Relaxed structures from a DFT study of Si(nPr)Cl3 adsorbed on bare Co(0001)

They can include metastable forms and reference structures, such as a clean host or a free molecule. Learned potentials proposed many of the starting structures, and made any amorphous part.

A slab (C3Cl3Co64H7Si, net moment 115.4 μB), relaxed in r2SCAN+rVV10 with the first 32 atoms held:
78
Lattice="9.8533 0 0 -4.9267 8.5332 0 0 0 27" pbc="T T F"
Co 0 1.422 5
Co 2.463 1.422 5
Co 4.927 1.422 5
Co 7.39 1.422 5
Co -1.232 3.555 5
Co 1.232 3.555 5
Co 3.695 3.555 5
Co 6.158 3.555 5
Co -2.463 5.689 5
Co 0 5.689 5
Co 2.463 5.689 5
Co 4.927 5.689 5
Co -3.695 7.822 5
Co -1.232 7.822 5
Co 1.232 7.822 5
Co 3.695 7.822 5
Co 1.232 0.711 7.001
Co 3.695 0.711 7.001
Co 6.158 0.711 7.001
Co 8.622 0.711 7.001
Co 0 2.844 7.001
Co 2.463 2.844 7.001
Co 4.927 2.844 7.001
Co 7.39 2.844 7.001
Co -1.232 4.978 7.001
Co 1.232 4.978 7.001
Co 3.695 4.978 7.001
Co 6.158 4.978 7.001
Co -2.463 7.111 7.001
Co 0 7.111 7.001
Co 2.463 7.111 7.001
Co 4.927 7.111 7.001
Co -0.045 1.442 9.066
Co 2.421 1.445 9.059
Co 4.883 1.443 9.055
Co 7.354 1.455 9.093
Co -1.284 3.574 9.079
Co 1.189 3.58 9.053
Co 3.653 3.579 9.055
Co 6.127 3.572 9.078
Co -2.504 5.715 9.057
Co -0.042 5.711 9.056
Co 2.421 5.712 9.061
Co 4.884 5.711 9.052
Co -3.735 7.845 9.059
Co -1.274 7.846 9.061
Co 1.19 7.846 9.054
Co 3.651 7.85 9.064
Co 1.205 0.729 10.982
Co 3.657 0.729 10.987
Co 6.11 0.719 10.978
Co 8.594 0.716 11.015
Co -0.025 2.867 10.973
Co 2.426 2.863 10.983
Co 4.872 2.863 10.972
Co -1.26 5.009 10.98
Co 1.197 4.997 10.985
Co 3.659 4.997 10.985
Co 6.117 5.011 10.974
Co -2.497 7.132 10.988
Co -0.038 7.13 10.985
Co 2.425 7.123 10.98
Co 4.896 7.124 10.976
Co 7.346 2.872 11.078
H 0.588 2.93 13.529
Cl 6.91 3.018 13.729
H 1.866 5.189 13.684
H -0.643 5.048 13.88
Cl 8.698 0.257 14.116
C 0.185 3.166 14.527
C 1.344 5.411 14.623
C 0.01 4.681 14.682
H 1.206 6.493 14.672
Si 8.498 2.187 14.768
H 0.917 2.778 15.246
H 1.999 5.109 15.443
H -0.499 4.909 15.625
Cl 7.933 2.151 16.727

A slab (C3Cl3Co64H7Si, net moment 115.4 μB), relaxed in r2SCAN+rVV10 with the first 32 atoms held:
78
Lattice="9.8533 0 0 -4.9267 8.5332 0 0 0 27" pbc="T T F"
Co 0 1.422 5
Co 2.463 1.422 5
Co 4.927 1.422 5
Co 7.39 1.422 5
Co -1.232 3.555 5
Co 1.232 3.555 5
Co 3.695 3.555 5
Co 6.158 3.555 5
Co -2.463 5.689 5
Co 0 5.689 5
Co 2.463 5.689 5
Co 4.927 5.689 5
Co -3.695 7.822 5
Co -1.232 7.822 5
Co 1.232 7.822 5
Co 3.695 7.822 5
Co 1.232 0.711 7.001
Co 3.695 0.711 7.001
Co 6.158 0.711 7.001
Co 8.622 0.711 7.001
Co 0 2.844 7.001
Co 2.463 2.844 7.001
Co 4.927 2.844 7.001
Co 7.39 2.844 7.001
Co -1.232 4.978 7.001
Co 1.232 4.978 7.001
Co 3.695 4.978 7.001
Co 6.158 4.978 7.001
Co -2.463 7.111 7.001
Co 0 7.111 7.001
Co 2.463 7.111 7.001
Co 4.927 7.111 7.001
Co -0.043 1.445 9.057
Co 2.42 1.449 9.066
Co 7.35 1.446 9.055
Co 4.885 1.458 9.082
Co -1.274 3.582 9.053
Co 1.194 3.578 9.063
Co 3.66 3.57 9.088
Co 6.105 3.575 9.08
Co -2.504 5.711 9.057
Co -0.042 5.712 9.063
Co 2.421 5.713 9.053
Co 4.886 5.715 9.055
Co -3.736 7.846 9.058
Co -1.272 7.846 9.054
Co 1.188 7.846 9.056
Co 3.653 7.846 9.059
Co 1.193 0.725 10.981
Co 3.655 0.716 10.977
Co 6.133 0.716 10.974
Co 8.586 0.73 10.984
Co -0.043 2.865 10.976
Co 2.413 2.866 11.012
Co 7.369 2.865 10.974
Co -1.268 5 10.99
Co 1.192 5.004 10.981
Co 3.657 5.011 10.974
Co 6.13 5.011 10.98
Co -2.497 7.131 10.984
Co -0.035 7.13 10.989
Co 2.429 7.131 10.982
Co 4.891 7.135 10.983
Co 4.901 2.863 11.079
H 3.416 5.623 13.518
Cl 5.224 2.592 13.745
H 4.745 7.856 13.676
H 5.861 5.604 13.88
Cl 1.94 2.796 14.136
C 3.814 5.396 14.52
C 5.194 7.513 14.616
C 5.217 5.992 14.679
H -3.651 7.927 14.668
Si 3.72 3.576 14.775
H 3.111 5.847 15.232
H 4.606 7.935 15.435
H 5.663 5.665 15.623
Cl 3.971 3.087 16.739

A slab (C3Cl3Co64H7Si, net moment 115.4 μB), relaxed in r2SCAN+rVV10 with the first 32 atoms held:
78
Lattice="9.8533 0 0 -4.9267 8.5332 0 0 0 27" pbc="T T F"
Co 0 1.422 5
Co 2.463 1.422 5
Co 4.927 1.422 5
Co 7.39 1.422 5
Co -1.232 3.555 5
Co 1.232 3.555 5
Co 3.695 3.555 5
Co 6.158 3.555 5
Co -2.463 5.689 5
Co 0 5.689 5
Co 2.463 5.689 5
Co 4.927 5.689 5
Co -3.695 7.822 5
Co -1.232 7.822 5
Co 1.232 7.822 5
Co 3.695 7.822 5
Co 1.232 0.711 7.001
Co 3.695 0.711 7.001
Co 6.158 0.711 7.001
Co 8.622 0.711 7.001
Co 0 2.844 7.001
Co 2.463 2.844 7.001
Co 4.927 2.844 7.001
Co 7.39 2.844 7.001
Co -1.232 4.978 7.001
Co 1.232 4.978 7.001
Co 3.695 4.978 7.001
Co 6.158 4.978 7.001
Co -2.463 7.111 7.001
Co 0 7.111 7.001
Co 2.463 7.111 7.001
Co 4.927 7.111 7.001
Co -0.03 1.438 9.081
Co 2.412 1.439 9.082
Co 4.884 1.446 9.058
Co 7.349 1.446 9.057
Co -1.273 3.577 9.058
Co 1.191 3.582 9.055
Co 3.656 3.577 9.055
Co 6.118 3.577 9.064
Co -2.504 5.71 9.055
Co -0.041 5.712 9.062
Co 2.422 5.712 9.061
Co 4.887 5.711 9.055
Co -1.271 7.845 9.055
Co 1.191 7.845 9.061
Co 3.651 7.844 9.059
Co -3.738 7.856 9.08
Co 3.675 0.73 10.979
Co 6.123 0.731 10.987
Co 8.576 0.731 10.979
Co -0.038 2.872 10.978
Co 2.437 2.878 10.975
Co 4.894 2.864 10.991
Co 7.355 2.863 10.989
Co -1.265 4.996 10.988
Co 1.199 4.999 10.986
Co 3.661 4.994 10.985
Co 6.124 4.995 10.984
Co -2.491 7.119 10.971
Co -0.034 7.13 10.985
Co 2.424 7.128 10.987
Co 4.883 7.118 10.979
Co 1.201 0.728 11.081
H -3.322 5.978 13.623
H -0.998 4.83 13.666
Cl 1.393 0.976 13.76
H -1.272 7.339 13.813
Cl 3.778 7.469 14.393
H 0.335 5.596 14.533
C -0.737 5.394 14.57
C -3.05 6.409 14.599
C -1.543 6.683 14.651
Si -4.135 7.869 14.883
H -0.938 4.748 15.428
H 6.514 5.665 15.352
H -1.287 7.228 15.565
Cl -4.057 8.477 16.828

A slab (C3Cl3Co64H7Si, net moment 115.5 μB), relaxed in r2SCAN+rVV10 with the first 32 atoms held:
78
Lattice="9.8533 0 0 -4.9267 8.5332 0 0 0 27" pbc="T T F"
Co 0 1.422 5
Co 2.463 1.422 5
Co 4.927 1.422 5
Co 7.39 1.422 5
Co -1.232 3.555 5
Co 1.232 3.555 5
Co 3.695 3.555 5
Co 6.158 3.555 5
Co -2.463 5.689 5
Co 0 5.689 5
Co 2.463 5.689 5
Co 4.927 5.689 5
Co -3.695 7.822 5
Co -1.232 7.822 5
Co 1.232 7.822 5
Co 3.695 7.822 5
Co 1.232 0.711 7.001
Co 3.695 0.711 7.001
Co 6.158 0.711 7.001
Co 8.622 0.711 7.001
Co 0 2.844 7.001
Co 2.463 2.844 7.001
Co 4.927 2.844 7.001
Co 7.39 2.844 7.001
Co -1.232 4.978 7.001
Co 1.232 4.978 7.001
Co 3.695 4.978 7.001
Co 6.158 4.978 7.001
Co -2.463 7.111 7.001
Co 0 7.111 7.001
Co 2.463 7.111 7.001
Co 4.927 7.111 7.001
Co 4.898 1.435 9.045
Co -1.269 3.568 9.042
Co 1.197 3.577 9.048
Co 3.664 3.576 9.039
Co 6.133 3.583 9.046
Co -0.029 5.71 9.034
Co 2.43 5.719 9.045
Co -1.269 7.833 9.044
Co -0.048 1.425 9.091
Co 2.412 1.438 9.063
Co 7.355 1.437 9.1
Co -2.496 5.715 9.069
Co 4.894 5.72 9.078
Co -3.725 7.85 9.121
Co 1.212 7.85 9.057
Co 3.681 7.848 9.102
Co 3.663 0.708 10.94
Co 4.882 2.87 10.943
Co -1.221 4.979 10.946
Co 6.078 0.709 11.032
Co -0.021 2.887 10.963
Co 2.443 2.877 10.964
Co 7.359 2.907 11
Co 1.203 5.003 10.966
Co 3.638 4.987 10.962
Co 6.122 4.98 10.989
Co -2.452 7.11 11.04
Co -0.015 7.126 10.952
Co 2.442 7.108 10.994
Co 8.592 0.725 11.15
Co 1.229 0.782 11.069
Co 4.92 7.114 11.139
Cl 7.12 1.623 12.9
Cl -3.554 6.158 12.964
Si 4.751 8.497 12.963
H 2.117 7.27 13.618
Cl 1.51 1.063 13.714
H 3.269 5.977 13.888
C 2.847 6.881 14.343
C 3.959 7.905 14.558
H 8.505 0.261 15.075
H 4.757 7.497 15.186
H 1.34 5.777 15.443
C 2.12 6.517 15.631
H 1.652 7.398 16.075
H 2.813 6.1 16.366

A slab (C3Cl3Co64H7Si, net moment 115.1 μB), relaxed in r2SCAN+rVV10 with the first 32 atoms held:
78
Lattice="9.8533 0 0 -4.9267 8.5332 0 0 0 27" pbc="T T F"
Co 0 1.422 5
Co 2.463 1.422 5
Co 4.927 1.422 5
Co 7.39 1.422 5
Co -1.232 3.555 5
Co 1.232 3.555 5
Co 3.695 3.555 5
Co 6.158 3.555 5
Co -2.463 5.689 5
Co 0 5.689 5
Co 2.463 5.689 5
Co 4.927 5.689 5
Co -3.695 7.822 5
Co -1.232 7.822 5
Co 1.232 7.822 5
Co 3.695 7.822 5
Co 1.232 0.711 7.001
Co 3.695 0.711 7.001
Co 6.158 0.711 7.001
Co 8.622 0.711 7.001
Co 0 2.844 7.001
Co 2.463 2.844 7.001
Co 4.927 2.844 7.001
Co 7.39 2.844 7.001
Co -1.232 4.978 7.001
Co 1.232 4.978 7.001
Co 3.695 4.978 7.001
Co 6.158 4.978 7.001
Co -2.463 7.111 7.001
Co 0 7.111 7.001
Co 2.463 7.111 7.001
Co 4.927 7.111 7.001
Co 1.188 3.57 9.047
Co 3.666 3.577 9.049
Co -2.499 5.689 9.011
Co 2.427 5.71 9.036
Co -3.754 7.85 9.01
Co -0.036 1.446 9.097
Co 2.441 1.434 9.06
Co 4.884 1.45 9.11
Co 7.349 1.439 9.098
Co -1.261 3.569 9.089
Co 6.127 3.558 9.062
Co -0.038 5.722 9.063
Co 4.887 5.714 9.052
Co 1.182 7.849 9.076
Co -1.255 7.861 9.09
Co 3.655 7.858 9.058
Co 2.426 2.872 10.948
Co -2.551 7.082 10.908
Co 1.245 0.7 10.959
Co 6.133 0.698 11.029
Co 4.897 2.918 11.034
Co 7.379 2.885 11.036
Co -1.28 5.029 10.955
Co 1.215 4.984 10.952
Co 3.665 5.004 10.964
Co 6.125 5 10.956
Co 2.445 7.129 10.96
Co 4.887 7.131 10.979
Co 8.595 0.722 11.058
Co 0 2.859 11.063
Co -0.021 7.093 11.063
Co 3.626 0.72 11.168
Cl 4.994 1.596 12.908
Cl -1.24 2.167 12.907
Si -2.022 7.782 12.865
H 4.959 7.586 13.594
Cl -0.306 6.772 13.704
H 1.668 0.864 14.2
C -3.016 8.339 14.358
C -4.312 7.534 14.525
H 5.777 6.474 14.672
H -2.395 8.276 15.256
H 9.354 0.566 15.521
C 4.688 8.05 15.675
H 3.76 7.481 15.759
H 5.221 7.971 16.626

A slab (C3Cl3Co64H7Si, net moment 103.7 μB), relaxed in rev-vdW-DF2 with the first 32 atoms held:
78
Lattice="9.8918 0 0 -4.9459 8.5665 0 0 0 27.1053" pbc="T T F"
Co 0 1.428 5.019
Co 2.473 1.428 5.019
Co 4.946 1.428 5.019
Co 7.419 1.428 5.019
Co -1.237 3.569 5.019
Co 1.237 3.569 5.019
Co 3.709 3.569 5.019
Co 6.182 3.569 5.019
Co -2.473 5.711 5.019
Co 0 5.711 5.019
Co 2.473 5.711 5.019
Co 4.946 5.711 5.019
Co -3.709 7.853 5.019
Co -1.237 7.853 5.019
Co 1.237 7.853 5.019
Co 3.709 7.853 5.019
Co 1.237 0.714 7.028
Co 3.709 0.714 7.028
Co 6.182 0.714 7.028
Co 8.656 0.714 7.028
Co 0 2.855 7.028
Co 2.473 2.855 7.028
Co 4.946 2.855 7.028
Co 7.419 2.855 7.028
Co -1.237 4.997 7.028
Co 1.237 4.997 7.028
Co 3.709 4.997 7.028
Co 6.182 4.997 7.028
Co -2.473 7.139 7.028
Co 0 7.139 7.028
Co 2.473 7.139 7.028
Co 4.946 7.139 7.028
Co 0.009 1.419 9.069
Co 2.483 1.422 9.068
Co 4.956 1.421 9.065
Co 7.432 1.43 9.089
Co -1.236 3.558 9.081
Co 1.247 3.564 9.063
Co 3.72 3.564 9.066
Co 6.2 3.558 9.081
Co -2.462 5.706 9.065
Co 0.01 5.704 9.066
Co 2.484 5.705 9.068
Co 4.955 5.703 9.066
Co -3.698 7.846 9.067
Co -1.226 7.847 9.068
Co 1.247 7.847 9.066
Co 3.719 7.848 9.068
Co 1.25 0.709 11.011
Co 3.714 0.709 11.014
Co 6.179 0.698 11.004
Co 8.672 0.698 11.022
Co 0.021 2.854 10.998
Co 2.478 2.851 11.012
Co 4.935 2.851 11
Co -1.223 5.005 11.005
Co 1.246 4.994 11.008
Co 3.716 4.992 11.013
Co 6.183 5.007 11.002
Co -2.465 7.136 11.015
Co 0.005 7.134 11.012
Co 2.478 7.13 11.008
Co 4.956 7.13 11.008
Co 7.423 2.855 11.084
H 0.66 3.047 13.601
Cl 7.034 2.98 13.728
H 1.885 5.37 13.768
H -0.625 5.141 13.977
Cl 8.916 0.282 14.293
C 0.261 3.271 14.613
C 1.363 5.553 14.723
C 0.046 4.783 14.78
H 1.194 6.638 14.803
Si -1.258 2.24 14.856
H 1.013 2.893 15.331
H 2.039 5.249 15.537
H -0.469 4.992 15.733
Cl 8 2.274 16.809

A slab (C3Cl3Co64H7Si, net moment 105.9 μB), relaxed in vdW-DF2 with the first 32 atoms held:
78
Lattice="10.2031 0 0 -5.1016 8.8362 0 0 0 27.9585" pbc="T T F"
Co 0 1.472 5.178
Co 2.55 1.472 5.178
Co 5.102 1.472 5.178
Co 7.652 1.472 5.178
Co -1.276 3.681 5.178
Co 1.276 3.681 5.178
Co 3.826 3.681 5.178
Co 6.377 3.681 5.178
Co -2.55 5.891 5.178
Co 0 5.891 5.178
Co 2.55 5.891 5.178
Co 5.102 5.891 5.178
Co -3.826 8.1 5.178
Co -1.276 8.1 5.178
Co 1.276 8.1 5.178
Co 3.826 8.1 5.178
Co 1.276 0.736 7.249
Co 3.826 0.736 7.249
Co 6.377 0.736 7.249
Co 8.928 0.736 7.249
Co 0 2.945 7.249
Co 2.55 2.945 7.249
Co 5.102 2.945 7.249
Co 7.652 2.945 7.249
Co -1.276 5.155 7.249
Co 1.276 5.155 7.249
Co 3.826 5.155 7.249
Co 6.377 5.155 7.249
Co -2.55 7.363 7.249
Co 0 7.363 7.249
Co 2.55 7.363 7.249
Co 5.102 7.363 7.249
Co 0.013 1.462 9.359
Co 2.565 1.463 9.359
Co 5.115 1.463 9.359
Co 7.668 1.464 9.364
Co -1.263 3.672 9.36
Co 1.29 3.673 9.356
Co 3.841 3.672 9.359
Co 6.392 3.672 9.361
Co -2.536 5.882 9.359
Co 0.014 5.881 9.359
Co 2.566 5.882 9.359
Co 5.116 5.881 9.359
Co -3.811 8.09 9.36
Co -1.261 8.091 9.361
Co 1.289 8.091 9.359
Co 3.84 8.091 9.36
Co 1.289 0.729 11.36
Co 3.836 0.729 11.363
Co 6.383 0.725 11.357
Co 8.941 0.725 11.365
Co 0.015 2.939 11.352
Co 2.561 2.937 11.359
Co 5.107 2.938 11.357
Co 7.662 2.941 11.368
Co -1.263 5.15 11.359
Co 1.287 5.146 11.36
Co 3.838 5.146 11.36
Co 6.387 5.151 11.359
Co -2.539 7.356 11.364
Co 0.009 7.355 11.362
Co 2.56 7.354 11.358
Co 5.114 7.354 11.36
H 0.354 2.938 14.222
H 1.788 5.163 14.261
Cl 7.105 3.042 14.835
H -0.658 5.111 14.921
Cl 8.913 0.207 15.048
C 0.146 3.125 15.284
C 1.468 5.323 15.295
H 1.413 6.401 15.463
C 0.105 4.651 15.558
Si 8.79 2.18 15.717
H 0.962 2.655 15.847
H 2.242 4.915 15.951
H -0.198 4.835 16.594
Cl 8.477 2.152 17.769

The free adsorbate (C3Cl3H7Si), relaxed in rev-vdW-DF2:
14
C3Cl3H7Si
Si 0.042 0.992 -1.872
C -0.053 -0.975 1.88
C 0.274 -0.725 0.409
C -0.31 0.604 -0.09
H -1.14 -1.011 2.042
H 0.354 -0.176 2.517
H 0.371 -1.929 2.225
H 1.367 -0.723 0.267
H -0.117 -1.552 -0.204
H 0.079 1.448 0.506
H -1.408 0.615 0.03
Cl -0.796 2.792 -2.397
Cl 2.068 1.102 -2.208
Cl -0.73 -0.462 -3.104

The free adsorbate (C3Cl3H7Si), relaxed in vdW-DF2:
14
C3Cl3H7Si
Si 0.043 1.003 -1.891
C -0.055 -0.982 1.901
C 0.275 -0.736 0.416
C -0.31 0.605 -0.094
H -1.136 -1.013 2.062
H 0.354 -0.187 2.53
H 0.364 -1.931 2.242
H 1.36 -0.737 0.279
H -0.118 -1.559 -0.187
H 0.08 1.441 0.499
H -1.399 0.615 0.027
Cl -0.814 2.822 -2.41
Cl 2.089 1.125 -2.233
Cl -0.734 -0.464 -3.141

A slab (C3Cl3Co64H7Si, net moment 103.4 μB), relaxed in rev-vdW-DF2 with the first 32 atoms held:
78
Lattice="9.8918 0 0 -4.9459 8.5665 0 0 0 27.1053" pbc="T T F"
Co 0 1.428 5.019
Co 2.473 1.428 5.019
Co 4.946 1.428 5.019
Co 7.419 1.428 5.019
Co -1.237 3.569 5.019
Co 1.237 3.569 5.019
Co 3.709 3.569 5.019
Co 6.182 3.569 5.019
Co -2.473 5.711 5.019
Co 0 5.711 5.019
Co 2.473 5.711 5.019
Co 4.946 5.711 5.019
Co -3.709 7.853 5.019
Co -1.237 7.853 5.019
Co 1.237 7.853 5.019
Co 3.709 7.853 5.019
Co 1.237 0.714 7.028
Co 3.709 0.714 7.028
Co 6.182 0.714 7.028
Co 8.656 0.714 7.028
Co 0 2.855 7.028
Co 2.473 2.855 7.028
Co 4.946 2.855 7.028
Co 7.419 2.855 7.028
Co -1.237 4.997 7.028
Co 1.237 4.997 7.028
Co 3.709 4.997 7.028
Co 6.182 4.997 7.028
Co -2.473 7.139 7.028
Co 0 7.139 7.028
Co 2.473 7.139 7.028
Co 4.946 7.139 7.028
Co 4.944 5.693 9.026
Co -3.688 7.851 9.039
Co -0.009 1.413 9.081
Co 2.478 1.419 9.075
Co 4.941 1.414 9.068
Co 7.422 1.424 9.084
Co -1.236 3.56 9.056
Co 1.237 3.562 9.052
Co 3.706 3.561 9.063
Co 6.191 3.561 9.055
Co -2.469 5.717 9.064
Co 0.008 5.713 9.059
Co 2.48 5.716 9.07
Co -1.227 7.847 9.089
Co 1.247 7.846 9.087
Co 3.701 7.865 9.097
Co 4.992 7.085 10.943
Co 1.206 0.713 10.998
Co 6.172 0.721 11.008
Co 0.023 2.862 10.995
Co 2.46 2.85 11.002
Co 4.923 2.87 10.983
Co 7.418 2.909 11.03
Co -1.232 4.976 10.977
Co 1.236 4.98 10.983
Co 3.723 4.983 10.997
Co 6.181 5.001 10.981
Co 0.022 7.113 11.036
Co 3.693 0.74 11.053
Co -2.489 7.121 11.057
Co 2.478 7.098 11.077
Co 8.685 0.722 11.198
Cl 7.235 1.611 12.881
Cl -1.171 7.86 12.884
Si 4.451 7.856 12.88
Cl 2.636 6.858 13.632
H 1.4 0.073 14.175
C -4.562 8.332 14.477
H -0.362 1.785 14.716
H 5.438 7.402 15.066
C -0.274 0.866 15.32
H 8.59 0.57 15.588
H 1.55 1.49 16.335
C 0.529 1.163 16.586
H 0.611 0.269 17.222
H 0.056 1.959 17.179

A slab (C3Cl3Co64H7Si, net moment 105.5 μB), relaxed in vdW-DF2 with the first 32 atoms held:
78
Lattice="10.2031 0 0 -5.1016 8.8362 0 0 0 27.9585" pbc="T T F"
Co 0 1.472 5.178
Co 2.55 1.472 5.178
Co 5.102 1.472 5.178
Co 7.652 1.472 5.178
Co -1.276 3.681 5.178
Co 1.276 3.681 5.178
Co 3.826 3.681 5.178
Co 6.377 3.681 5.178
Co -2.55 5.891 5.178
Co 0 5.891 5.178
Co 2.55 5.891 5.178
Co 5.102 5.891 5.178
Co -3.826 8.1 5.178
Co -1.276 8.1 5.178
Co 1.276 8.1 5.178
Co 3.826 8.1 5.178
Co 1.276 0.736 7.249
Co 3.826 0.736 7.249
Co 6.377 0.736 7.249
Co 8.928 0.736 7.249
Co 0 2.945 7.249
Co 2.55 2.945 7.249
Co 5.102 2.945 7.249
Co 7.652 2.945 7.249
Co -1.276 5.155 7.249
Co 1.276 5.155 7.249
Co 3.826 5.155 7.249
Co 6.377 5.155 7.249
Co -2.55 7.363 7.249
Co 0 7.363 7.249
Co 2.55 7.363 7.249
Co 5.102 7.363 7.249
Co -1.274 3.667 9.345
Co 1.279 3.671 9.334
Co 3.829 3.674 9.345
Co 6.394 3.67 9.345
Co 0.013 5.893 9.346
Co 2.561 5.886 9.344
Co 5.106 5.885 9.328
Co -3.805 8.085 9.341
Co -0.013 1.453 9.367
Co 2.564 1.46 9.358
Co 5.103 1.455 9.362
Co 7.664 1.468 9.39
Co -2.541 5.896 9.355
Co -1.261 8.092 9.386
Co 1.283 8.096 9.367
Co 3.836 8.117 9.383
Co 1.252 0.746 11.32
Co 0.03 2.946 11.332
Co 2.542 2.94 11.341
Co 5.073 2.967 11.318
Co -1.264 5.121 11.316
Co 1.28 5.134 11.326
Co 3.837 5.144 11.337
Co 6.374 5.165 11.322
Co 6.373 0.739 11.358
Co 3.812 0.773 11.401
Co 7.655 3.004 11.392
Co -2.569 7.331 11.407
Co 0.05 7.325 11.393
Co 2.559 7.322 11.352
Co 5.137 7.325 11.36
Co 8.975 0.706 11.588
Cl -1.162 8.092 13.331
Cl 7.393 1.7 13.359
Si 4.673 8.129 13.388
H 1.557 0.358 14.372
Cl 3.057 7.135 14.443
C 0.619 0.006 14.813
H -0.282 1.98 14.973
H -4.23 7.999 15.469
C -0.029 1.147 15.637
H 9.235 0.801 16.078
H 1.85 2.027 16.323
C 0.914 1.653 16.748
H 0.451 2.466 17.31
H 1.16 0.852 17.449
